Relaxed surfaces of KTl3Co8S8 (P4/mmm)

Miller indices refer to the conventional cell with roughly a = 5.3 Å, c = 13.1 Å. A slab's termination, or an adsorbate's site, needn't be the most stable one. Unless it was free, the lattice is the bulk crystal's, which may come from another functional.

A (001) slab (8 Co, 1 K, 8 S and 3 Tl atoms), relaxed in r2SCAN:
20
Lattice="5.1713 0 0 0 5.1713 0 0 0 29.5607" pbc="T T F"
Tl 2.586 0 8.226
S 0 0 9.863
S 2.586 2.586 9.869
Co 1.288 1.297 11.298
Co 3.884 1.297 11.298
Co 1.288 3.875 11.298
Co 3.884 3.875 11.298
S 2.586 0 12.729
S 0 2.586 12.745
K 0 0 14.775
Tl 2.586 2.586 14.782
S 2.586 0 16.81
S 0 2.586 16.827
Co 1.297 1.288 18.257
Co 3.874 1.288 18.257
Co 1.297 3.884 18.257
Co 3.874 3.884 18.257
S 0 0 19.692
S 2.586 2.586 19.687
Tl 0 2.586 21.33

A (001) slab (8 Co, 1 K, 8 S and 3 Tl atoms, net moment 0.9 μB), relaxed in r2SCAN with the first 8 atoms held:
20
Lattice="5.1713 0 0 0 5.1713 0 0 0 27.472" pbc="T T F"
Co 1.292 1.292 11.304
Co 3.88 1.292 11.304
Co 1.292 3.88 11.304
Co 3.88 3.88 11.304
S 2.586 0 12.74
S 0 2.586 12.74
K 0 0 14.78
Tl 2.586 2.586 14.78
Tl 2.586 0 8.278
Tl 0 2.586 8.278
S 0 0 9.896
S 2.586 2.586 9.903
S 2.586 0 16.774
S 0 2.586 16.774
Co 1.292 1.292 18.266
Co 3.88 1.292 18.266
Co 1.292 3.88 18.266
Co 3.88 3.88 18.266
S 0 0 19.599
S 2.586 2.586 19.59
